Relaxed structures from a DFT study of interstitial O near the interface of SiO2 on Si(110)

They can include metastable forms and reference structures, such as a clean host or a free molecule. Learned potentials proposed many of the starting structures, and made any amorphous part.

A periodic cell (H6O74Si152, charge +1, net moment 1 μB), relaxed in HSE06:
232
Lattice="10.8886 0 0 0 11.5491 0 -0.1241 0.8352 31.0585" pbc="T T T"
Si 1.535 4.09 0.546
Si 1.522 0.315 0.627
Si 7.934 2.168 0.646
Si 7.963 6.08 0.642
Si 2.873 6.048 0.673
Si 1.447 7.9 0.678
Si 2.736 9.865 0.723
Si 2.922 2.199 0.79
Si 8.077 9.929 0.809
Si 6.643 0.214 0.858
Si 6.675 4.135 0.861
Si 6.698 8.035 0.865
Si 9.513 2.196 2.442
Si 0.035 4.111 2.437
Si 9.525 6.033 2.449
Si 0.018 0.292 2.493
Si -0.002 7.949 2.549
Si 9.553 9.901 2.618
Si 4.074 6.036 2.695
Si 4.002 9.877 2.705
Si 5.351 0.242 2.778
Si 4.064 2.201 2.805
Si 5.403 4.117 2.79
Si 5.387 7.986 2.778
Si 8.187 2.185 4.449
Si 1.295 0.27 4.502
Si 1.29 4.117 4.471
Si 8.191 6.031 4.451
Si 1.3 7.952 4.525
Si 8.184 9.886 4.549
Si 6.826 0.258 4.578
Si 2.633 2.195 4.617
Si 6.842 4.111 4.596
Si 2.654 6.033 4.55
Si 6.833 7.957 4.597
Si 2.634 9.885 4.579
Si 10.85 0.257 6.443
Si 9.499 2.18 6.414
Si 10.846 4.11 6.414
Si 4.058 6.026 6.448
Si 9.496 6.034 6.418
Si 5.421 0.259 6.465
Si 4.057 2.185 6.48
Si 5.428 4.106 6.474
Si 5.421 7.952 6.482
Si 10.853 7.951 6.459
Si 4.056 9.881 6.46
Si 9.507 9.878 6.48
Si 8.126 2.177 8.34
Si 1.334 4.101 8.336
Si 8.122 6.03 8.341
Si 1.339 0.25 8.36
Si 6.769 0.251 8.382
Si 2.694 2.177 8.385
Si 6.771 4.102 8.389
Si 2.7 6.023 8.371
Si 1.345 7.947 8.369
Si 6.763 7.951 8.409
Si 2.701 9.874 8.385
Si 8.123 9.873 8.384
Si 10.845 4.099 10.249
Si 4.049 2.171 10.299
Si 9.493 2.169 10.261
Si 5.407 4.098 10.299
Si 4.05 6.022 10.301
Si 9.493 6.029 10.255
Si -0.028 7.944 10.284
Si 5.408 7.947 10.336
Si 4.048 9.869 10.317
Si 9.499 9.861 10.29
Si -0.039 11.791 10.277
Si 5.407 11.792 10.295
Si 2.662 2.168 12.193
Si 8.126 2.16 12.187
Si 1.313 4.099 12.171
Si 6.788 4.102 12.194
Si 2.671 6.023 12.208
Si 8.14 6.028 12.183
Si 1.312 7.944 12.224
Si 8.149 9.849 12.217
Si 2.669 9.863 12.23
Si 1.311 11.786 12.207
Si 6.79 11.766 12.189
Si 6.762 7.942 12.268
Si 4.101 2.143 14.04
Si 9.498 2.151 14.1
Si -0.047 4.082 14.091
Si 5.398 4.1 14.082
Si 4.021 6.015 14.135
Si 9.496 6.036 14.104
Si -0.039 11.781 14.14
Si 5.39 11.752 14.065
Si -0.026 7.946 14.17
Si 5.373 7.947 14.198
Si 4.004 9.856 14.169
Si 9.482 9.855 14.159
Si 1.441 3.955 15.901
Si 2.847 2.103 15.982
Si 8.07 2.139 15.973
Si 6.762 4.097 15.981
Si 8.052 6.067 15.96
Si 8.052 9.885 16.038
Si 1.357 11.828 16.04
Si 6.687 11.781 15.996
Si 2.669 5.963 16.072
Si 1.31 7.929 16.126
Si 2.667 9.859 16.134
Si 6.645 7.974 16.193
O 0.55 3.603 17.279
Si 9.385 6.286 17.841
Si 5.517 4.04 17.947
Si 9.419 10.062 17.921
Si 9.128 1.883 18.033
Si 4.133 2.15 17.971
Si 4.029 5.89 17.999
Si 10.747 8.132 17.998
Si 5.413 11.736 17.976
Si 0.002 11.893 17.967
Si 3.925 9.938 18.149
Si 5.218 7.901 18.182
Si 10.713 4.495 18.382
O 9.326 3.496 18.808
H 3.205 2.219 19.137
O 6.649 3.924 19.189
O 8.418 5.933 19.178
O 3.052 5.709 19.303
O 8.574 10.142 19.337
O 6.4 11.655 19.286
O 0.89 11.809 19.341
O 3.013 10.258 19.498
Si 8.091 4.427 19.636
O 6.022 7.662 19.611
O 0.69 4.624 19.728
Si 7.433 10.853 20.23
Si 0.299 8.085 20.31
Si 1.719 10.808 20.32
Si 1.903 5.501 20.395
O 1.308 6.925 20.84
O 0.829 9.539 20.75
H 9.865 7.886 20.919
O 8.459 4.16 21.145
Si 6.105 8.191 21.133
O 6.699 9.691 21.073
O 8.045 11.942 21.253
O 2.465 4.706 21.653
O 2.008 11.591 21.679
O 4.634 8.247 21.81
O 6.991 7.207 22.084
O 3.046 2.22 22.375
O 4.937 4.032 22.371
Si 3.347 3.782 22.613
Si 8.786 4.627 22.665
O 9.214 6.19 22.741
Si 7.679 0.856 22.764
O 6.579 2.032 22.766
Si 2.089 1.049 22.938
O 9.99 3.736 23.221
Si 8.119 7.279 23.269
O 0.692 1.692 23.429
Si 6.09 3.446 23.359
Si 4.456 8.363 23.42
O 8.428 8.871 23.434
O 9.013 1.318 23.512
O 7.39 4.403 23.453
O 7.027 11.168 23.529
O 3.233 9.328 23.777
Si 10.199 2.304 23.96
O 4.118 6.891 24.02
O 5.849 8.928 24.032
O 2.98 4.086 24.158
Si 7.248 9.728 24.185
O 2.72 11.827 24.212
O 0.821 10.144 24.603
O 5.416 3.335 24.832
O 7.875 6.831 24.819
H 0.383 9.306 24.751
Si 2.417 10.326 24.758
Si 3.981 3.835 25.414
O 10.096 2.537 25.56
Si 3.637 6.72 25.564
O 2.03 6.929 25.674
O 7.624 9.963 25.733
O 10.313 7.144 25.934
O 9.076 4.877 26.126
O 4.093 5.277 26.143
Si 8.831 6.472 26.085
H 6.719 0.744 26.263
O 2.895 10.084 26.288
O 3.372 2.7 26.364
O 4.38 7.899 26.36
Si 0.827 7.029 26.745
Si 9.468 3.439 26.751
Si 6.806 10.924 26.77
O 5.341 10.315 26.953
Si 4.098 9.325 27.067
O 8.141 2.806 27.433
O 8.134 7.033 27.423
O 1.413 1.314 27.584
O 0.886 5.773 27.724
O 1.033 8.32 27.677
Si 2.689 2.284 27.758
O 10.506 3.583 27.983
O 7.522 10.895 28.213
O 9.904 12.034 28.365
O 2.199 3.636 28.502
O 9.715 9.438 28.51
Si 0.811 4.454 28.624
O 3.887 8.932 28.623
O 3.752 1.476 28.669
O 7.363 4.957 28.709
Si 7.455 3.362 28.794
Si 7.411 6.553 28.783
Si 0.581 12.125 28.757
O 5.94 2.832 28.879
O 5.908 7.152 28.858
Si 0.387 9.19 28.858
O 1.147 10.617 28.922
Si 8.961 10.819 28.89
Si 4.766 8.007 29.629
Si 4.821 2.054 29.729
O 8.308 2.937 30.114
O 8.285 6.976 30.091
O 0.714 1.327 30.185
O 0.567 4.831 30.175
O 0.504 8.514 30.315
O 3.755 7.016 30.419
O 8.845 10.891 30.493
O 5.54 0.889 30.58
H 3.558 10.698 30.645
O 4.023 3.034 30.735
O 5.524 8.989 30.656
H 5.591 5.028 30.789

A periodic cell (H6O74Si152), relaxed in HSE06:
232
Lattice="10.8886 0 0 0 11.5491 0 -0.1241 0.8352 31.0585" pbc="T T T"
Si 1.525 4.097 0.54
Si 1.51 0.322 0.64
Si 7.93 2.17 0.643
Si 2.865 6.051 0.691
Si 7.958 6.09 0.655
Si 1.438 7.905 0.691
Si 2.727 9.873 0.735
Si 6.623 0.224 0.849
Si 2.914 2.207 0.783
Si 8.059 9.937 0.819
Si 6.674 4.141 0.868
Si 6.684 8.041 0.874
Si 9.502 2.209 2.448
Si 0.027 4.124 2.438
Si 0.011 0.307 2.508
Si 9.518 6.048 2.462
Si -0.01 7.967 2.563
Si 9.54 9.918 2.627
Si 4.068 6.048 2.71
Si 3.993 9.893 2.718
Si 5.344 0.259 2.78
Si 4.056 2.218 2.804
Si 5.401 4.13 2.8
Si 5.378 8.001 2.789
Si 1.29 0.292 4.518
Si 8.181 2.206 4.46
Si 1.282 4.137 4.478
Si 8.186 6.052 4.466
Si 1.294 7.974 4.54
Si 6.816 0.281 4.588
Si 2.631 2.217 4.626
Si 6.835 4.132 4.612
Si 2.648 6.053 4.563
Si 6.826 7.98 4.608
Si 2.63 9.908 4.597
Si 8.178 9.91 4.562
Si 9.494 2.208 6.424
Si 10.843 4.138 6.427
Si 9.492 6.062 6.433
Si 5.417 0.288 6.484
Si 10.849 0.287 6.463
Si 4.051 2.215 6.499
Si 5.425 4.135 6.497
Si 4.052 6.055 6.462
Si 5.419 7.982 6.495
Si 10.849 7.98 6.477
Si 4.05 9.91 6.482
Si 9.502 9.909 6.495
Si 1.337 0.287 8.383
Si 6.764 0.287 8.405
Si 2.693 2.215 8.411
Si 8.125 2.212 8.352
Si 1.33 4.137 8.353
Si 6.769 4.137 8.416
Si 2.696 6.06 8.384
Si 8.123 6.065 8.36
Si 1.338 7.985 8.392
Si 6.762 7.987 8.423
Si 2.699 9.91 8.412
Si 8.122 9.911 8.4
Si -0.033 0.287 10.304
Si 5.404 0.288 10.324
Si 4.046 2.214 10.333
Si 9.492 2.211 10.27
Si -0.039 4.14 10.272
Si 5.407 4.139 10.334
Si 4.05 6.065 10.309
Si 9.494 6.068 10.275
Si -0.03 7.991 10.314
Si 5.409 7.991 10.349
Si 4.046 9.912 10.349
Si 9.496 9.912 10.309
Si 2.67 2.212 12.239
Si 8.129 2.21 12.191
Si 1.321 4.145 12.197
Si 6.777 4.144 12.243
Si 2.676 6.073 12.213
Si 8.136 6.071 12.199
Si 8.142 9.916 12.233
Si 1.315 11.832 12.242
Si 6.772 11.83 12.232
Si 1.32 7.996 12.253
Si 6.777 7.998 12.27
Si 2.685 9.916 12.279
Si 4.056 2.208 14.137
Si 9.504 2.212 14.09
Si -0.04 4.138 14.111
Si 5.384 4.148 14.146
Si 4.052 6.091 14.114
Si 9.497 6.076 14.111
Si 5.402 11.835 14.147
Si -0.036 8.001 14.187
Si 5.403 8.003 14.196
Si 4.032 9.913 14.228
Si 9.486 9.91 14.164
Si -0.03 11.834 14.177
Si 8.137 2.241 15.977
Si 1.412 4.13 15.961
Si 2.665 6.097 15.995
Si 8.076 6.064 15.974
Si 8.07 9.899 16.046
Si 6.78 11.858 16.045
Si 2.768 2.207 16.089
Si 6.735 4.139 16.059
Si 1.285 8.005 16.15
Si 1.358 11.865 16.095
Si 6.699 7.981 16.169
Si 2.691 9.914 16.198
Si 9.477 6.01 17.82
Si 9.411 2.565 17.921
Si 0.115 4.248 17.858
Si 3.946 6.034 17.936
Si 9.414 9.866 17.944
Si 4.135 2.205 18.03
Si 5.382 4.197 18.018
Si 10.719 7.946 18.038
Si 5.482 11.823 17.997
Si 5.296 7.928 18.14
Si 0.093 11.555 18.052
Si 4.066 9.97 18.175
O 10.073 1.245 18.577
O 8.273 3.05 18.969
O 8.511 5.734 19.137
H 3.226 2.176 19.212
O 0.992 4.277 19.267
O 2.996 5.991 19.28
O 8.554 10.088 19.335
O 1.085 11.245 19.289
O 6.468 11.725 19.311
O 6.202 4.447 19.44
O 6.074 7.666 19.583
Si 7.793 4.399 19.705
O 3.376 10.196 19.671
Si 1.871 5.28 20.189
Si 7.457 10.85 20.235
Si 0.341 7.879 20.339
Si 1.957 10.492 20.407
O 0.937 6.44 20.808
O 1.314 9.078 20.83
H 9.923 8.05 20.999
Si 6.124 8.188 21.106
O 6.674 9.705 21.067
O 8.236 4.242 21.224
O 8.103 11.877 21.3
O 2.534 4.466 21.4
O 1.967 11.41 21.727
O 4.657 8.213 21.801
O 7.016 7.217 22.073
O 3.081 2.064 22.341
O 4.955 3.93 22.34
Si 3.361 3.647 22.49
Si 8.71 4.609 22.703
Si 7.709 0.806 22.791
O 6.634 2 22.793
O 9.198 6.157 22.829
Si 2.071 0.946 22.922
O 9.926 3.668 23.161
Si 8.111 7.274 23.284
O 0.694 1.665 23.386
Si 6.087 3.394 23.378
Si 4.47 8.331 23.402
O 8.436 8.864 23.452
O 9.033 1.226 23.586
O 7.36 4.372 23.585
O 7.002 11.142 23.554
O 3.247 9.296 23.767
Si 10.201 2.271 23.936
O 2.937 4.024 24.016
O 4.107 6.866 24.004
O 5.85 8.889 24.05
Si 7.244 9.703 24.2
O 2.667 11.771 24.245
H 0.408 9.163 24.613
O 0.81 10.031 24.609
O 5.338 3.261 24.817
O 7.831 6.857 24.846
Si 2.402 10.257 24.756
Si 3.884 3.783 25.317
O 10.124 2.564 25.538
Si 3.596 6.69 25.532
O 1.996 6.961 25.641
O 7.62 9.939 25.75
O 10.288 7.161 25.937
O 9.068 4.892 26.127
O 3.979 5.216 26.069
Si 8.807 6.485 26.086
H 6.67 0.709 26.278
O 3.246 2.672 26.283
O 2.887 10.018 26.287
O 4.361 7.823 26.379
Si 9.474 3.448 26.729
Si 0.807 7.041 26.732
Si 6.785 10.889 26.778
O 5.334 10.247 26.961
Si 4.087 9.262 27.066
O 8.151 2.808 27.423
O 8.129 7.039 27.44
O 1.387 1.298 27.603
Si 2.66 2.278 27.723
O 0.894 5.77 27.692
O 1.016 8.31 27.694
O 10.502 3.592 27.974
O 7.501 10.88 28.225
O 9.883 12.025 28.38
O 2.193 3.631 28.485
O 9.698 9.428 28.527
O 3.766 1.501 28.613
Si 0.813 4.46 28.604
O 3.871 8.894 28.629
O 7.386 4.956 28.725
Si 7.469 3.361 28.787
Si 7.415 6.552 28.798
Si 0.558 12.117 28.776
O 5.949 2.844 28.877
O 5.905 7.133 28.881
Si 0.37 9.181 28.872
O 1.127 10.61 28.945
Si 8.94 10.809 28.9
Si 4.759 7.991 29.643
Si 4.812 2.067 29.703
O 8.312 2.928 30.114
O 8.286 6.985 30.106
O 0.691 1.324 30.202
O 0.576 4.848 30.156
O 0.491 8.508 30.332
O 3.755 7.005 30.443
O 8.829 10.886 30.503
O 5.522 0.903 30.568
O 4 3.036 30.711
O 5.514 8.988 30.66
H 3.548 10.708 30.656
H 5.587 5.035 30.799

A periodic cell (H12O147Si304, charge +2), relaxed in HSE06:
463
Lattice="10.8886 11.5491 0 -10.8886 11.5491 0 -0.1241 0.8352 31.0585" pbc="T T T"
Si 1.537 4.096 0.548
Si -9.372 11.865 0.632
Si 1.513 11.864 0.643
Si 1.528 15.641 0.555
Si -2.924 17.635 0.642
Si -2.931 6.083 0.66
Si 2.875 6.052 0.684
Si 1.442 7.899 0.691
Si -8.154 9.868 0.735
Si 2.73 9.866 0.732
Si -2.958 13.715 0.652
Si 7.932 13.719 0.655
Si 2.867 17.596 0.692
Si 1.447 19.453 0.691
Si -2.827 9.93 0.821
Si 8.075 9.934 0.818
Si -7.973 13.749 0.793
Si 2.916 13.75 0.797
Si -4.202 8.035 0.881
Si 6.697 8.04 0.866
Si -4.26 11.767 0.854
Si 6.641 11.767 0.871
Si -4.211 15.688 0.863
Si 6.673 15.687 0.877
Si 0.034 4.119 2.442
Si 0.029 15.665 2.446
Si 0.015 0.297 2.501
Si -1.377 2.203 2.451
Si -1.368 6.038 2.464
Si 0.013 11.844 2.509
Si -1.38 13.748 2.451
Si -1.366 17.589 2.455
Si -0.007 7.956 2.562
Si -1.345 9.906 2.628
Si -0.003 19.505 2.562
Si -1.338 21.455 2.627
Si 4.077 6.041 2.704
Si -6.89 9.881 2.718
Si 3.999 9.88 2.714
Si 4.07 17.586 2.714
Si -5.509 7.989 2.796
Si 5.388 7.992 2.782
Si -5.542 11.796 2.782
Si 5.347 11.796 2.79
Si -6.825 13.756 2.808
Si 4.059 13.753 2.815
Si -5.484 15.671 2.793
Si 5.399 15.669 2.806
Si 1.289 4.126 4.478
Si -2.701 6.038 4.467
Si 1.298 7.959 4.537
Si -9.594 11.828 4.51
Si 1.294 11.823 4.515
Si -2.705 13.74 4.454
Si 8.186 13.743 4.458
Si 1.287 15.672 4.478
Si -2.699 17.589 4.458
Si 1.299 19.508 4.539
Si 2.654 6.042 4.558
Si -4.06 7.964 4.613
Si 6.833 7.967 4.602
Si -8.257 9.893 4.592
Si -2.709 9.893 4.561
Si 2.634 9.89 4.59
Si 8.184 9.896 4.558
Si -4.067 11.814 4.585
Si 6.825 11.816 4.589
Si 2.63 13.75 4.628
Si -8.255 13.753 4.623
Si -4.048 15.668 4.602
Si 6.838 15.667 4.613
Si 2.651 17.588 4.568
Si -1.39 2.192 6.421
Si -0.041 4.121 6.425
Si -1.394 6.043 6.431
Si -1.39 13.735 6.415
Si -0.046 15.667 6.418
Si -1.392 17.593 6.424
Si -0.037 0.27 6.453
Si 4.057 6.038 6.457
Si -5.47 7.962 6.498
Si -0.037 7.96 6.473
Si 5.423 7.964 6.487
Si -6.836 9.891 6.474
Si -1.386 9.886 6.493
Si 4.057 9.891 6.471
Si -5.471 11.818 6.475
Si -0.04 11.812 6.454
Si 5.423 11.818 6.481
Si -6.832 13.747 6.492
Si 4.056 13.742 6.494
Si -5.461 15.667 6.481
Si 5.426 15.664 6.496
Si 4.055 17.584 6.468
Si -0.037 19.51 6.471
Si -1.38 21.441 6.488
Si -2.765 13.734 8.336
Si 1.335 15.661 8.336
Si -2.763 17.593 8.348
Si 1.333 4.118 8.35
Si -2.764 6.041 8.357
Si 2.7 6.038 8.379
Si -4.128 7.959 8.426
Si 1.341 7.961 8.385
Si 6.769 7.967 8.412
Si -8.191 9.889 8.4
Si -2.769 9.881 8.397
Si 2.703 9.884 8.398
Si 8.129 9.889 8.393
Si -9.548 11.818 8.371
Si -4.123 11.809 8.394
Si 1.337 11.805 8.37
Si 6.773 11.815 8.399
Si -8.193 13.743 8.401
Si 2.691 13.734 8.399
Si 8.131 13.741 8.35
Si -4.114 15.664 8.393
Si 6.771 15.664 8.412
Si 2.697 17.584 8.391
Si 1.343 19.511 8.383
Si -1.392 13.724 10.247
Si -0.046 15.659 10.241
Si -1.393 2.193 10.27
Si -0.035 4.121 10.271
Si -1.398 6.043 10.273
Si 4.056 6.042 10.304
Si -0.027 7.958 10.308
Si 5.416 7.964 10.337
Si -6.844 9.881 10.332
Si -1.405 9.866 10.312
Si 4.056 9.885 10.327
Si -10.918 11.818 10.291
Si -5.488 11.804 10.307
Si -0.043 11.792 10.285
Si 5.413 11.809 10.315
Si -6.838 13.737 10.32
Si 4.053 13.733 10.31
Si -5.481 15.663 10.301
Si 5.407 15.662 10.327
Si -1.388 17.596 10.26
Si 4.048 17.584 10.323
Si -0.023 19.515 10.303
Si -1.38 21.439 10.297
Si -5.485 7.958 10.353
Si -2.78 13.712 12.149
Si 1.329 15.659 12.147
Si 1.323 4.126 12.197
Si -2.757 6.04 12.2
Si 2.692 6.044 12.218
Si 1.328 7.961 12.243
Si -2.764 9.85 12.241
Si 8.159 9.889 12.219
Si -9.565 11.811 12.223
Si -4.119 11.775 12.211
Si 1.324 11.79 12.204
Si 6.79 11.802 12.218
Si -8.216 13.742 12.222
Si 2.668 13.723 12.204
Si 8.132 13.74 12.193
Si -4.102 15.663 12.195
Si 6.77 15.669 12.237
Si -2.75 17.594 12.181
Si 2.672 17.588 12.236
Si 1.325 19.519 12.243
Si -4.155 7.937 12.301
Si 6.788 7.978 12.255
Si -8.204 9.892 12.258
Si 2.694 9.879 12.251
Si -1.387 13.691 14.031
Si -0.076 15.641 14.024
Si -1.375 2.192 14.089
Si -0.029 4.119 14.119
Si -1.402 6.046 14.115
Si 4.079 6.068 14.122
Si -5.493 11.801 14.116
Si -0.036 11.77 14.124
Si 5.426 11.801 14.13
Si -6.825 13.725 14.114
Si 4.083 13.71 14.072
Si -5.488 15.663 14.086
Si -1.384 17.618 14.095
Si -5.547 7.94 14.247
Si -0.011 7.941 14.187
Si 5.422 7.987 14.184
Si -1.4 9.846 14.162
Si -6.875 9.883 14.212
Si 4.043 9.887 14.192
Si 5.389 15.653 14.152
Si 3.969 17.543 14.204
Si -0.029 19.535 14.175
Si -1.397 21.45 14.158
Si -0.025 23.369 14.15
Si 1.374 15.442 15.838
Si 1.458 4.097 15.95
Si -2.774 13.735 15.923
Si -2.821 17.644 15.95
Si -2.832 6.052 15.979
Si -2.825 9.881 16.039
Si 8.082 9.932 16.046
Si -4.146 11.804 16.031
Si 1.36 11.775 16.026
Si 6.775 11.868 16.049
Si 2.818 13.626 16.022
Si 8.203 13.762 16.018
Si 6.769 15.642 16.048
Si -4.104 15.677 15.973
Si 2.76 6.023 16.052
Si 2.693 9.833 16.149
Si -9.568 11.847 16.088
Si -8.114 13.709 16.058
Si 1.272 19.518 16.15
Si 1.314 7.917 16.155
Si -4.218 7.97 16.203
Si 6.689 8.022 16.181
Si -8.224 9.892 16.169
Si 2.55 17.507 16.151
O 0.206 14.965 17.182
Si -1.108 13.774 17.567
Si 0.171 4.24 17.844
Si -1.408 5.96 17.798
Si -1.513 17.887 17.845
Si -1.264 2.396 17.91
Si -1.489 9.942 17.943
Si -5.342 15.591 17.942
Si 4.105 5.932 17.997
Si -0.204 7.963 17.997
Si 0.027 11.73 17.976
Si -5.442 11.772 17.991
Si 5.447 11.788 17.992
Si -6.746 13.719 17.992
Si 4.111 13.721 18
Si 5.45 15.647 18.006
Si 4 17.502 18.003
Si -0.161 19.729 18.035
Si -1.481 21.659 17.953
Si -0.033 23.479 18.025
Si 3.984 9.963 18.146
Si -5.642 7.928 18.168
Si 5.285 7.934 18.168
Si -6.93 9.967 18.169
Si -0.15 16.11 18.365
O -1.479 15.018 18.806
O -2.317 5.531 19.11
O 8.586 14.339 19.126
H 3.167 13.732 19.157
H -7.612 13.786 19.204
O -4.188 15.414 19.164
O -2.42 17.424 19.186
O 0.995 4.384 19.275
O 3.19 5.832 19.348
O 8.529 10.171 19.343
O -4.42 11.71 19.278
O 6.389 11.717 19.334
O -2.322 10.109 19.353
O 0.883 11.647 19.36
O -9.998 11.74 19.373
O 6.36 15.685 19.382
O 3.145 17.465 19.41
O -7.81 10.295 19.533
O 3.116 10.286 19.52
O 0.934 16.077 19.522
O -4.86 7.645 19.603
O 6.087 7.696 19.598
Si -2.756 15.912 19.629
Si -2.944 4.161 19.71
Si 1.926 5.328 20.21
Si -3.455 10.841 20.24
Si 0.295 7.939 20.282
Si 1.771 10.687 20.342
Si 7.416 10.89 20.264
Si 0.275 19.613 20.341
Si -9.136 10.778 20.351
Si 1.963 17.043 20.392
O 1.123 6.62 20.739
O 1.022 9.317 20.723
O 0.952 20.998 20.785
H -1.018 7.91 20.945
O 1.136 18.331 20.862
H -1.062 19.529 20.944
Si -4.803 8.178 21.128
Si 6.123 8.207 21.13
O -4.245 9.698 21.051
O 6.681 9.72 21.096
O -2.367 15.655 21.132
O -2.609 4.156 21.261
O -2.817 11.906 21.273
O 8.06 11.941 21.297
O 2.435 4.5 21.481
O 2.487 16.202 21.629
O 1.957 11.502 21.703
O -8.906 11.562 21.72
O -6.275 8.225 21.808
O 4.647 8.237 21.799
O -3.912 7.22 22.094
O -3.878 18.762 22.068
O 3.012 13.715 22.34
O -5.96 15.564 22.301
O -7.765 13.681 22.432
O 4.939 15.52 22.415
Si -7.548 15.272 22.54
Si 3.348 15.268 22.611
Si -2.164 4.62 22.724
O -4.313 13.573 22.726
Si -2.1 16.152 22.661
O -1.674 17.715 22.724
O -1.709 6.181 22.791
Si -3.221 12.392 22.769
Si 7.711 12.394 22.812
O 6.613 13.567 22.844
Si 2.06 12.551 22.931
Si -8.796 12.568 22.977
O -0.932 3.732 23.233
O -0.908 15.267 23.247
Si -2.791 7.287 23.288
Si -4.821 14.986 23.309
Si -2.761 18.81 23.262
O 0.722 1.731 23.447
Si -6.452 8.342 23.419
Si 4.47 8.357 23.408
O -2.487 8.883 23.436
O 0.663 13.204 23.416
Si 6.092 14.972 23.429
O -3.52 15.945 23.405
O -2.44 20.397 23.446
O -3.901 11.168 23.53
O -1.904 12.858 23.545
O -3.522 4.401 23.595
O 7.054 11.15 23.565
O 9.056 12.829 23.555
O -7.689 9.29 23.778
O 3.258 9.335 23.769
Si -0.677 2.314 23.976
O 4.109 6.892 24.006
O -5.07 8.928 24.036
O 5.867 8.904 24.027
Si -0.701 13.829 23.977
O 4.11 18.419 24.025
O 2.961 4.112 24.068
O 2.949 15.572 24.148
Si -3.672 9.729 24.191
Si 7.267 9.702 24.2
O 2.699 11.813 24.219
O -8.209 11.779 24.258
O 0.826 10.1 24.596
O 0.786 21.633 24.628
H 0.398 9.255 24.722
O -3.038 6.868 24.849
Si -8.507 10.272 24.776
Si 2.419 10.305 24.757
O -5.511 14.884 24.775
O -3.01 18.348 24.808
H 0.35 20.792 24.752
O 5.377 14.836 24.88
Si -6.954 15.385 25.344
Si 3.936 15.348 25.422
Si 3.618 6.721 25.546
O -0.779 2.557 25.577
O -0.785 14.066 25.578
Si 3.622 18.251 25.567
O 2.015 6.96 25.661
O -3.293 9.969 25.736
O 2.019 18.487 25.673
O 7.63 9.918 25.754
O -0.588 7.167 25.943
O -0.582 18.677 25.938
O -1.816 4.897 26.142
O 4.046 5.263 26.102
Si -2.069 6.491 26.099
O -1.816 16.409 26.129
O 4.041 16.796 26.138
Si -2.062 18.003 26.083
O -8.017 10.026 26.301
O 2.896 10.066 26.288
H -4.209 12.289 26.295
H 6.734 12.262 26.25
O -7.572 14.252 26.297
O -6.508 7.862 26.377
O 4.378 7.879 26.358
O 3.315 14.227 26.378
Si 0.819 7.042 26.743
Si -1.422 3.456 26.76
Si -4.111 10.915 26.785
Si 6.813 10.9 26.773
Si -1.42 14.974 26.762
Si 0.82 18.567 26.751
O -5.572 10.293 26.967
O 5.343 10.297 26.952
Si -6.804 9.289 27.08
Si 4.1 9.307 27.065
O -2.756 7.042 27.447
O -2.749 14.343 27.443
O 8.139 14.364 27.439
O -2.763 18.574 27.417
O 1.392 12.847 27.615
O -9.478 12.858 27.581
O 0.89 5.773 27.705
O 1.028 8.318 27.694
Si -8.205 13.839 27.719
O 0.895 17.3 27.716
O 1.015 19.847 27.698
Si 2.667 13.815 27.785
O -0.391 3.595 27.999
O -0.391 15.127 27.999
O -3.386 10.875 28.224
O 7.519 10.891 28.221
O -1.006 12.02 28.382
O 9.904 12.032 28.37
O 2.201 3.639 28.475
O -1.187 9.424 28.526
O 2.186 15.166 28.539
O -1.181 20.986 28.528
Si 0.818 4.461 28.615
O -7.016 8.906 28.638
O 3.888 8.919 28.622
O -7.118 13.048 28.62
Si 0.805 15.997 28.637
O -3.527 4.958 28.729
O 3.746 13.017 28.685
O -3.501 16.505 28.723
Si -3.478 6.553 28.802
Si -10.306 12.121 28.757
Si 0.557 12.113 28.785
Si -3.426 14.91 28.804
Si 7.452 14.912 28.801
Si -3.473 18.101 28.786
O -4.983 7.146 28.881
Si 0.374 9.178 28.877
Si -1.947 10.802 28.901
Si 8.958 10.822 28.899
O -4.945 14.4 28.891
O 5.936 14.38 28.887
O -4.981 18.689 28.866
Si 0.38 20.734 28.87
O 1.145 22.16 28.923
O 1.128 10.608 28.956
Si -6.13 7.996 29.649
Si 4.767 8.002 29.633
Si -6.076 13.612 29.714
Si 4.818 13.602 29.739
O -2.605 6.978 30.111
O -2.576 14.478 30.124
O 8.301 14.483 30.124
O -2.6 18.537 30.092
O 0.589 4.843 30.167
O -10.168 12.872 30.186
O 0.685 12.87 30.211
O 0.558 16.394 30.184
O 0.493 8.499 30.333
O 0.499 20.067 30.332
O 3.757 7.018 30.432
O 3.754 18.552 30.443
O -2.06 10.877 30.504
O 8.842 10.904 30.502
O -5.362 12.447 30.573
O 5.539 12.44 30.593
O -5.378 8.986 30.674
O 5.527 8.99 30.655
H -7.331 10.705 30.657
H 3.552 10.702 30.654
O -6.888 14.58 30.721
O 4.02 14.581 30.747
H -5.298 16.575 30.794
H 5.588 16.579 30.806
